Relaxed structures: P3121 GeO2(10-10) on P-3m1 Er2O2Se(01-11)

3 cells of GeO2(10-10) on 3 of Er2O2Se(01-11), with [1-21-3] along [1-213]; the film is strained by +3.6% and −2.5% in the plane and +0.0% along its normal. The learned potential PET-MAD placed the film on the substrate, for up to three pairs of terminations. DFT then relaxed up to 6 Å on each side of the interface, with the rest of the substrate held and the rest of the film rigid, and the same atoms of each slab alone.

The interface (42 Er, 45 Ge, 132 O and 21 Se atoms), relaxed in r2SCAN+rVV10:
240
Lattice="-1.8836 7.4627 0 -11.3016 0 0 0 0 56" pbc="T T F"
O -9.419 4.42 6.895
O -5.651 4.42 6.895
O -1.884 4.42 6.895
Se -9.417 1.089 7.376
Se -5.65 1.089 7.376
Se -1.883 1.089 7.376
Er -11.303 3.428 7.505
Er -7.536 3.428 7.505
Er -3.768 3.428 7.505
Er -9.42 6.366 7.874
Er -5.653 6.366 7.874
Er -1.885 6.366 7.874
O -11.302 5.413 8.621
O -7.535 5.413 8.621
O -3.768 5.413 8.621
O -11.3 2.884 9.706
O -7.533 2.884 9.706
O -3.766 2.884 9.706
Er -9.418 1.895 10.454
Er -5.651 1.895 10.454
Er -1.884 1.895 10.454
Se -9.418 7.149 10.649
Se -5.65 7.149 10.649
Se -1.883 7.149 10.649
Er -11.3 4.901 10.783
Er -7.533 4.901 10.783
Er -3.766 4.901 10.783
O -9.417 3.903 11.496
O -5.649 3.903 11.496
O -1.882 3.903 11.496
O -9.418 1.454 12.755
O -5.651 1.454 12.755
O -1.884 1.454 12.755
Er -11.302 0.478 13.49
Er -7.534 0.478 13.49
Er -3.767 0.478 13.49
Se -11.302 5.705 13.613
Se -7.534 5.705 13.613
Se -3.767 5.705 13.613
Er -9.418 3.469 13.735
Er -5.651 3.469 13.735
Er -1.884 3.469 13.735
O -11.302 2.493 14.47
O -7.534 2.493 14.47
O -3.767 2.493 14.47
O -11.302 0.028 15.69
O -7.534 0.028 15.69
O -3.767 0.028 15.69
Er -11.302 6.514 16.424
Er -7.534 6.514 16.424
Er -3.767 6.514 16.424
Se -9.418 4.279 16.547
Se -5.651 4.279 16.547
Se -1.884 4.279 16.547
Er -11.302 2.043 16.669
Er -7.534 2.043 16.669
Er -3.767 2.043 16.669
O -9.418 1.067 17.404
O -5.651 1.067 17.404
O -1.884 1.067 17.404
O -11.302 6.064 18.624
O -7.534 6.064 18.624
O -3.767 6.064 18.624
Er -9.418 5.088 19.358
Er -5.651 5.088 19.358
Er -1.884 5.088 19.358
Se -11.302 2.852 19.481
Se -7.534 2.852 19.481
Se -3.767 2.852 19.481
Er -9.418 0.617 19.603
Er -5.651 0.617 19.603
Er -1.884 0.617 19.603
O -9.418 7.103 20.338
O -5.651 7.103 20.338
O -1.884 7.103 20.338
O -5.67 4.644 21.499
O -1.87 4.639 21.534
O -9.395 4.6 21.573
Er -11.297 3.634 22.341
Er -3.838 3.758 22.327
Se -5.67 1.394 22.387
Er -7.491 3.646 22.355
Se -9.411 1.384 22.499
Er -9.411 6.606 22.537
Er -5.644 6.65 22.507
Er -1.859 6.609 22.5
Se -1.889 1.512 22.558
O -3.728 5.813 23.178
O -7.51 5.637 23.269
O -11.308 5.659 23.274
O -5.013 3.823 24.238
O -11.068 3.179 24.567
O -7.598 3.215 24.688
Er -5.73 2.043 25.128
O -2.071 4.355 25.051
Se -3.744 0.075 25.155
Se -9.42 7.261 25.321
Er -9.349 2.15 25.36
Er -11.356 5.128 25.422
Er -7.451 5.304 25.432
Er -1.878 2.307 25.457
Er -3.953 5.185 25.456
Se -0.044 0.04 25.657
O -4.004 2.821 26.505
O -9.348 4.399 26.531
O -5.822 5.275 27
O -9.024 1.441 27.346
O -0.969 2.764 27.306
O -6.016 1.303 27.66
O -11.957 5.477 27.757
O -3.412 5.912 27.945
Ge -1.861 6.805 27.878
Ge -4.37 1.927 27.965
O -3.241 0.608 28.154
Ge -8.953 4.314 28.248
Ge -5.142 6.31 28.227
Ge -7.649 1.664 28.332
O -7.459 3.41 28.322
Ge -11.921 3.846 28.571
O -8.374 5.76 29.082
O -10.999 0.385 29.237
O -10.287 3.672 29.172
O -4.307 2.954 29.368
O -8.068 1.038 29.924
O -5.63 5.994 29.878
O -1.638 3.899 29.971
Ge -9.667 0.464 30.401
Ge -7.222 5.474 30.399
Ge -3.005 2.96 30.532
O -2.534 1.311 30.835
O -11.315 6.24 30.805
O -7.084 3.802 30.876
O -10.334 1.452 31.686
O -7.846 6.447 31.709
O -3.583 3.898 31.874
O -5.407 1.745 32.063
O -9.778 4.24 32.112
O -2.884 6.708 32.053
Ge -2.166 0.513 32.336
Ge -6.579 3.018 32.337
Ge -10.959 5.495 32.333
Ge -5.255 0.15 32.794
Ge -9.65 2.638 32.794
Ge -2.743 5.125 32.794
O -7.972 2.258 33.043
O -12.367 4.746 33.043
O -5.46 7.233 33.043
O -1.648 1.819 33.373
O -6.043 4.306 33.373
O -10.438 6.794 33.373
O -5.991 0.066 34.371
O -10.386 2.554 34.371
O -3.48 5.041 34.371
Ge -0.589 1.749 34.751
Ge -4.984 4.237 34.751
Ge -9.379 6.724 34.751
O -0.322 0.048 35.067
O -4.717 2.535 35.067
O -9.112 5.023 35.067
O -8.201 0.166 36.061
O -1.295 2.654 36.061
O -5.69 5.141 36.061
O -3.204 0.491 36.326
O -7.599 2.978 36.326
O -11.994 5.466 36.326
Ge -4.369 1.762 36.595
Ge -8.764 4.25 36.595
Ge -1.858 6.737 36.595
Ge -7.452 1.394 37.063
Ge -11.847 3.882 37.063
Ge -4.941 6.369 37.063
O -5.774 1.014 37.312
O -10.169 3.502 37.312
O -3.263 5.989 37.312
O -10.752 0.575 37.642
O -3.846 3.062 37.642
O -8.241 5.55 37.642
O -8.189 1.31 38.64
O -1.282 3.798 38.64
O -5.677 6.285 38.64
Ge -9.693 0.506 39.019
Ge -2.786 2.993 39.019
Ge -7.181 5.481 39.019
O -2.519 1.292 39.336
O -6.914 3.779 39.336
O -11.309 6.267 39.336
O -10.399 1.41 40.33
O -3.492 3.898 40.33
O -7.887 6.385 40.33
O -5.401 1.734 40.595
O -9.796 4.222 40.595
O -2.89 6.709 40.595
Ge -2.172 0.518 40.864
Ge -6.567 3.006 40.864
Ge -10.962 5.493 40.864
Ge -5.255 0.15 41.332
Ge -9.65 2.638 41.332
Ge -2.743 5.125 41.332
O -7.972 2.258 41.581
O -12.367 4.746 41.581
O -5.46 7.233 41.581
O -1.648 1.819 41.91
O -6.043 4.306 41.91
O -10.438 6.794 41.91
O -5.992 0.077 42.912
O -10.387 2.564 42.912
O -3.481 5.052 42.912
Ge -0.601 1.785 43.293
Ge -4.996 4.272 43.293
Ge -9.391 6.76 43.293
O -0.337 0.098 43.671
O -4.732 2.585 43.671
O -9.127 5.073 43.671
O -8.268 0.218 44.566
O -1.361 2.706 44.566
O -5.756 5.194 44.566
O -3.234 0.542 44.988
O -7.629 3.03 44.988
O -12.024 5.517 44.988
Ge -4.44 1.79 45.189
Ge -8.835 4.278 45.189
Ge -1.928 6.765 45.189
Ge -7.535 1.404 45.624
Ge -11.93 3.891 45.624
Ge -5.024 6.379 45.624
O -5.854 1.025 45.852
O -10.249 3.512 45.852
O -3.343 6 45.852
O -10.778 0.545 46.29
O -3.872 3.033 46.29
O -8.267 5.52 46.29
O -8.274 1.273 47.199
O -1.367 3.761 47.199
O -5.763 6.249 47.199
Ge -9.662 0.319 47.622
Ge -2.756 2.806 47.622
Ge -7.151 5.294 47.622
O -2.96 1.898 48.943
O -7.355 4.386 48.943
O -11.75 6.874 48.943

The strained slab of P3121 GeO2(10-10) alone (45 Ge and 90 O atoms), relaxed in r2SCAN+rVV10:
135
Lattice="-1.8836 7.4627 0 -11.3016 0 0 0 0 35.84" pbc="T T F"
O -4.638 2.879 6.537
O -7.894 2.968 7.387
O -3.384 0.141 7.556
O -1.986 2.294 7.557
Ge -6.117 3.04 7.564
O -12.564 5.228 7.569
Ge -3.863 1.845 7.812
O -6.11 4.787 7.932
Ge -0.975 3.547 8.092
O -10.611 3.119 8.152
O -5.662 1.558 8.383
Ge -5.336 6.198 8.556
Ge -8.958 3.255 8.736
Ge -2.047 5.912 8.977
O -3.882 3.017 9.217
O -3.736 5.823 9.197
O -11.015 0.1 9.3
O -8.799 4.872 9.454
O -8.763 1.864 9.846
O -1.513 4.207 9.859
O -6.286 6.538 9.994
Ge -9.827 0.634 10.482
Ge -2.844 3.085 10.537
Ge -7.525 5.436 10.542
O -2.295 1.45 10.851
O -6.811 3.855 10.869
O -11.139 6.462 10.86
O -10.486 1.437 11.9
O -3.52 3.937 11.884
O -8.031 6.397 11.94
O -5.393 1.783 12.117
O -9.857 4.253 12.076
O -2.917 6.744 12.076
Ge -2.178 0.58 12.365
Ge -6.563 3.052 12.376
Ge -10.967 5.574 12.363
Ge -5.274 0.203 12.84
Ge -9.669 2.691 12.84
Ge -2.762 5.178 12.84
O -7.991 2.311 13.089
O -12.386 4.799 13.089
O -5.479 7.286 13.089
O -1.667 1.871 13.418
O -6.062 4.359 13.418
O -10.457 6.846 13.418
O -6.01 0.119 14.417
O -10.405 2.607 14.417
O -3.499 5.094 14.417
Ge -0.608 1.802 14.796
Ge -5.003 4.29 14.796
Ge -9.398 6.777 14.796
O -0.341 0.101 15.113
O -4.736 2.588 15.113
O -9.131 5.076 15.113
O -8.22 0.219 16.107
O -1.314 2.707 16.107
O -5.709 5.194 16.107
O -3.223 0.543 16.372
O -7.618 3.031 16.372
O -12.013 5.519 16.372
Ge -4.388 1.815 16.641
Ge -8.783 4.302 16.641
Ge -1.877 6.79 16.641
Ge -7.471 1.447 17.109
Ge -11.866 3.935 17.109
Ge -4.96 6.422 17.109
O -5.793 1.067 17.358
O -10.188 3.555 17.358
O -3.282 6.042 17.358
O -10.771 0.628 17.687
O -3.865 3.115 17.687
O -8.259 5.603 17.687
O -8.208 1.363 18.686
O -1.301 3.85 18.686
O -5.696 6.338 18.686
Ge -9.711 0.559 19.065
Ge -2.805 3.046 19.065
Ge -7.2 5.534 19.065
O -2.538 1.345 19.382
O -6.933 3.832 19.382
O -11.328 6.32 19.382
O -10.418 1.463 20.376
O -3.511 3.951 20.376
O -7.906 6.438 20.376
O -5.42 1.787 20.641
O -9.815 4.275 20.641
O -2.909 6.762 20.641
Ge -2.191 0.571 20.91
Ge -6.586 3.059 20.91
Ge -10.981 5.546 20.91
Ge -5.274 0.203 21.378
Ge -9.669 2.691 21.378
Ge -2.762 5.178 21.378
O -7.991 2.311 21.626
O -12.386 4.799 21.626
O -5.479 7.286 21.626
O -1.667 1.871 21.956
O -6.062 4.359 21.956
O -10.457 6.846 21.956
O -6.011 0.13 22.957
O -10.406 2.617 22.957
O -3.5 5.105 22.957
Ge -0.62 1.838 23.338
Ge -5.015 4.325 23.338
Ge -9.41 6.813 23.338
O -0.356 0.151 23.716
O -4.751 2.638 23.716
O -9.146 5.126 23.716
O -8.287 0.271 24.612
O -1.38 2.759 24.612
O -5.775 5.246 24.612
O -3.252 0.595 25.033
O -7.647 3.082 25.033
O -12.043 5.57 25.033
Ge -4.458 1.843 25.235
Ge -8.854 4.331 25.235
Ge -1.947 6.818 25.235
Ge -7.554 1.457 25.669
Ge -11.949 3.944 25.669
Ge -5.043 6.432 25.669
O -5.873 1.078 25.898
O -10.268 3.565 25.898
O -3.361 6.053 25.898
O -10.797 0.598 26.335
O -3.89 3.085 26.335
O -8.286 5.573 26.335
O -8.293 1.326 27.245
O -1.386 3.814 27.245
O -5.781 6.301 27.245
Ge -9.681 0.372 27.667
Ge -2.774 2.859 27.667
Ge -7.169 5.347 27.667
O -2.979 1.951 28.989
O -7.374 4.439 28.989
O -11.769 6.926 28.989

The interface (42 Er, 45 Ge, 132 O and 21 Se atoms), relaxed in r2SCAN+rVV10:
240
Lattice="-1.8836 7.4627 0 -11.3016 0 0 0 0 53.76" pbc="T T F"
O -9.419 4.42 6.705
O -5.651 4.42 6.705
O -1.884 4.42 6.705
Se -9.417 1.089 7.185
Se -5.65 1.089 7.185
Se -1.883 1.089 7.185
Er -11.303 3.428 7.314
Er -7.536 3.428 7.314
Er -3.768 3.428 7.314
Er -9.42 6.366 7.683
Er -5.653 6.366 7.683
Er -1.885 6.366 7.683
O -11.302 5.413 8.431
O -7.535 5.413 8.431
O -3.768 5.413 8.431
O -11.3 2.884 9.515
O -7.533 2.884 9.515
O -3.766 2.884 9.515
Er -9.418 1.895 10.263
Er -5.651 1.895 10.263
Er -1.884 1.895 10.263
Se -9.418 7.149 10.458
Se -5.65 7.149 10.458
Se -1.883 7.149 10.458
Er -11.3 4.901 10.592
Er -7.533 4.901 10.592
Er -3.766 4.901 10.592
O -9.417 3.903 11.305
O -5.649 3.903 11.305
O -1.882 3.903 11.305
O -9.418 1.454 12.565
O -5.651 1.454 12.565
O -1.884 1.454 12.565
Er -11.302 0.478 13.299
Er -7.534 0.478 13.299
Er -3.767 0.478 13.299
Se -11.302 5.705 13.422
Se -7.534 5.705 13.422
Se -3.767 5.705 13.422
Er -9.418 3.469 13.544
Er -5.651 3.469 13.544
Er -1.884 3.469 13.544
O -11.302 2.493 14.279
O -7.534 2.493 14.279
O -3.767 2.493 14.279
O -11.302 0.028 15.499
O -7.534 0.028 15.499
O -3.767 0.028 15.499
Er -11.302 6.514 16.233
Er -7.534 6.514 16.233
Er -3.767 6.514 16.233
Se -9.418 4.279 16.356
Se -5.651 4.279 16.356
Se -1.884 4.279 16.356
Er -11.302 2.043 16.478
Er -7.534 2.043 16.478
Er -3.767 2.043 16.478
O -9.418 1.067 17.213
O -5.651 1.067 17.213
O -1.884 1.067 17.213
O -11.302 6.064 18.433
O -7.534 6.064 18.433
O -3.767 6.064 18.433
Er -9.418 5.088 19.168
Er -5.651 5.088 19.168
Er -1.884 5.088 19.168
Se -11.302 2.852 19.29
Se -7.534 2.852 19.29
Se -3.767 2.852 19.29
Er -9.418 0.617 19.412
Er -5.651 0.617 19.412
Er -1.884 0.617 19.412
O -9.418 7.103 20.147
O -5.651 7.103 20.147
O -1.884 7.103 20.147
O -9.426 4.631 21.351
O -5.662 4.649 21.377
O -1.859 4.636 21.368
Er -11.297 3.645 22.107
Er -7.526 3.664 22.097
Er -3.768 3.681 22.085
Se -1.877 1.413 22.165
Se -9.392 1.423 22.277
Se -5.681 1.431 22.253
Er -9.445 6.626 22.33
Er -1.849 6.645 22.367
Er -5.657 6.675 22.363
O -3.743 5.708 23.045
O -11.27 5.627 23.131
O -7.586 5.703 23.065
O -3.714 3.235 24.245
O -11.351 3.091 24.276
O -7.456 3.229 24.28
Er -1.922 1.993 24.895
Se -3.889 0.081 25.112
Er -9.408 2.309 25.057
Er -5.611 2.386 25.076
Er -7.564 5.308 25.219
Er -3.58 5.265 25.239
Se -13.063 7.384 25.218
Se -7.516 0.146 25.363
Er -11.329 5.032 25.358
O -9.379 4.323 25.69
O -5.549 4.567 25.735
O -1.92 3.839 26.159
O -1.949 1.302 27.178
O -6.155 3.075 27.369
O -4.104 5.882 27.367
O -10.898 5.97 27.41
Ge -5.52 4.815 27.632
Ge -1.595 2.933 27.819
O -11.206 3.384 27.761
O -6.907 5.885 27.844
Ge -9.949 7.457 27.777
O -9.094 1.446 27.884
O -6.415 0.52 28.18
Ge -1.819 0.005 28.479
O -2.798 3.845 28.677
O -8.989 4.163 28.846
Ge -10.605 4.831 28.758
O -2.127 6.727 28.812
O -4.39 1.504 28.942
Ge -5.963 2.261 28.924
Ge -6.692 7.224 29.07
Ge -8.963 2.486 29.333
O -1.349 1.624 29.508
O -5.448 4.066 29.475
O -10.07 6.606 29.549
O -4.982 6.864 29.54
Ge -2.154 5.186 29.626
O -7.366 2.178 29.993
O -11.832 4.677 30.012
O -10.077 2.268 30.648
O -7.464 7.078 30.668
Ge -11.697 1.669 30.99
Ge -9.108 6.638 31.048
Ge -4.665 4.209 31.079
O -3.123 5.016 31.054
O -4.597 2.5 31.419
O -9.061 4.934 31.426
O -2.037 7.448 31.4
O -8.011 0.075 32.356
O -1.105 2.562 32.356
O -5.5 5.05 32.356
O -3.013 0.399 32.621
O -7.408 2.887 32.621
O -11.803 5.374 32.621
Ge -4.179 1.671 32.89
Ge -8.574 4.158 32.89
Ge -12.969 6.646 32.89
Ge -7.262 1.303 33.358
Ge -11.657 3.79 33.358
Ge -4.751 6.278 33.358
O -5.584 0.923 33.606
O -9.979 3.41 33.606
O -3.073 5.898 33.606
O -10.562 0.483 33.936
O -3.655 2.971 33.936
O -8.05 5.458 33.936
O -7.999 1.219 34.935
O -1.092 3.706 34.935
O -5.487 6.194 34.935
Ge -9.502 0.414 35.314
Ge -2.596 2.902 35.314
Ge -6.991 5.389 35.314
O -2.329 1.2 35.63
O -6.724 3.688 35.63
O -11.119 6.175 35.63
O -10.209 1.319 36.624
O -3.302 3.806 36.624
O -7.697 6.294 36.624
O -5.211 1.643 36.889
O -9.606 4.13 36.889
O -2.7 6.618 36.889
Ge -1.981 0.427 37.158
Ge -6.377 2.914 37.158
Ge -10.771 5.402 37.158
Ge -5.065 0.059 37.626
Ge -9.46 2.546 37.626
Ge -2.553 5.034 37.626
O -7.782 2.167 37.875
O -12.177 4.654 37.875
O -5.27 7.142 37.875
O -1.458 1.727 38.205
O -5.853 4.215 38.205
O -10.248 6.702 38.205
O -10.196 2.462 39.203
O -3.29 4.95 39.203
O -7.685 7.437 39.203
Ge -11.7 1.658 39.582
Ge -4.793 4.145 39.582
Ge -9.188 6.633 39.582
O -4.526 2.444 39.899
O -8.922 4.932 39.899
O -2.015 7.419 39.899
O -8.011 0.075 40.893
O -1.105 2.562 40.893
O -5.5 5.05 40.893
O -3.013 0.399 41.158
O -7.408 2.887 41.158
O -11.803 5.374 41.158
Ge -4.179 1.671 41.427
Ge -8.574 4.158 41.427
Ge -12.969 6.646 41.427
Ge -7.274 1.283 41.903
Ge -11.669 3.771 41.903
Ge -4.762 6.258 41.903
O -5.58 0.962 42.186
O -9.976 3.45 42.186
O -3.069 5.937 42.186
O -10.608 0.57 42.404
O -3.702 3.058 42.404
O -8.097 5.545 42.404
O -8.003 1.033 43.463
O -1.097 3.52 43.463
O -5.492 6.008 43.463
Ge -9.672 0.714 43.869
Ge -2.766 3.201 43.869
Ge -7.161 5.689 43.869
O -3.176 1.632 44.653
O -7.571 4.12 44.653
O -11.966 6.608 44.653
O -10.065 2.06 44.886
O -3.159 4.547 44.886
O -7.554 7.035 44.886
Ge -4.758 0.906 45.524
O -5.841 2.219 45.452
Ge -9.153 3.394 45.524
O -10.236 4.707 45.452
Ge -2.247 5.881 45.524
O -3.329 7.194 45.452
Ge -2.112 1.146 46.264
Ge -6.507 3.634 46.264
Ge -10.902 6.121 46.264
O -1.232 2.453 46.712
O -5.627 4.94 46.712
O -10.022 7.428 46.712
O -3.712 0.606 46.877
O -8.107 3.093 46.877
O -12.502 5.581 46.877

The strained slab of P3121 GeO2(10-10) alone (45 Ge and 90 O atoms), relaxed in r2SCAN+rVV10:
135
Lattice="-1.8836 7.4627 0 -11.3016 0 0 0 0 33.6" pbc="T T F"
O -2.116 1.013 6.934
O -6.511 3.5 6.934
O -10.906 5.988 6.934
O -7.286 0.758 6.955
O -11.682 3.246 6.955
O -4.775 5.733 6.955
Ge -1.644 2.422 7.838
Ge -6.038 4.91 7.838
Ge -10.434 7.397 7.838
Ge -6.51 2.036 7.875
Ge -10.905 4.524 7.875
Ge -3.998 7.011 7.875
O -9.802 1.114 8.164
O -2.896 3.602 8.165
O -7.291 6.089 8.165
O -4.931 1.461 8.311
O -9.326 3.949 8.311
O -2.42 6.437 8.311
Ge -9.186 2.436 9.168
Ge -2.28 4.924 9.168
Ge -6.675 7.412 9.169
O -1.193 1.723 9.383
O -7.474 2.156 9.363
O -5.588 4.211 9.383
O -11.87 4.643 9.363
O -9.983 6.698 9.383
O -4.963 7.131 9.363
O -10.013 2.39 10.692
O -3.107 4.878 10.693
O -7.502 7.366 10.693
Ge -11.61 1.669 10.867
Ge -4.703 4.157 10.867
Ge -9.098 6.644 10.867
O -4.517 2.45 11.17
O -8.912 4.938 11.17
O -2.006 7.425 11.17
O -8.009 0.069 12.152
O -1.103 2.556 12.152
O -5.498 5.044 12.152
O -3.012 0.393 12.417
O -7.407 2.88 12.417
O -11.802 5.368 12.417
Ge -4.177 1.664 12.686
Ge -8.572 4.152 12.686
Ge -12.967 6.639 12.686
Ge -7.26 1.296 13.154
Ge -11.655 3.784 13.154
Ge -4.749 6.271 13.154
O -5.582 0.917 13.403
O -9.977 3.404 13.403
O -3.071 5.892 13.403
O -10.56 0.477 13.732
O -3.654 2.965 13.732
O -8.049 5.452 13.732
O -7.997 1.212 14.731
O -1.09 3.7 14.731
O -5.485 6.187 14.731
Ge -9.501 0.408 15.11
Ge -2.594 2.895 15.11
Ge -6.989 5.383 15.11
O -2.327 1.194 15.427
O -6.722 3.681 15.427
O -11.117 6.169 15.427
O -10.207 1.312 16.421
O -3.3 3.8 16.421
O -7.695 6.287 16.421
O -5.209 1.637 16.686
O -9.604 4.124 16.686
O -2.698 6.612 16.686
Ge -1.98 0.42 16.955
Ge -6.375 2.908 16.955
Ge -10.77 5.396 16.955
Ge -5.063 0.053 17.423
Ge -9.458 2.54 17.423
Ge -2.551 5.028 17.423
O -7.78 2.16 17.672
O -12.175 4.648 17.672
O -5.269 7.135 17.672
O -1.456 1.721 18.001
O -5.851 4.208 18.001
O -10.246 6.696 18.001
O -10.194 2.456 19
O -3.288 4.944 19
O -7.683 7.431 19
Ge -11.698 1.652 19.379
Ge -4.792 4.139 19.379
Ge -9.187 6.627 19.379
O -4.525 2.438 19.695
O -8.92 4.925 19.695
O -2.013 7.413 19.695
O -8.009 0.069 20.689
O -1.103 2.556 20.689
O -5.498 5.044 20.689
O -3.012 0.393 20.955
O -7.407 2.88 20.955
O -11.802 5.368 20.955
Ge -4.177 1.664 21.224
Ge -8.572 4.152 21.224
Ge -12.967 6.639 21.224
Ge -7.272 1.277 21.699
Ge -11.667 3.764 21.699
Ge -4.761 6.252 21.699
O -5.579 0.956 21.982
O -9.974 3.443 21.982
O -3.067 5.931 21.982
O -10.607 0.564 22.2
O -3.7 3.051 22.2
O -8.095 5.539 22.2
O -8.001 1.026 23.26
O -1.095 3.514 23.26
O -5.49 6.002 23.26
Ge -9.671 0.707 23.665
Ge -2.764 3.195 23.665
Ge -7.159 5.682 23.665
O -3.174 1.626 24.449
O -7.569 4.114 24.449
O -11.964 6.601 24.449
O -10.063 2.053 24.682
O -3.157 4.541 24.682
O -7.552 7.029 24.682
O -5.839 2.213 25.248
O -10.234 4.7 25.248
O -3.328 7.188 25.248
Ge -4.756 0.9 25.32
Ge -9.151 3.387 25.32
Ge -2.245 5.875 25.32
Ge -2.111 1.14 26.06
Ge -6.506 3.627 26.06
Ge -10.901 6.115 26.06
O -1.23 2.446 26.508
O -5.625 4.934 26.508
O -10.02 7.422 26.508
O -3.711 0.599 26.674
O -8.106 3.087 26.674
O -12.501 5.574 26.674
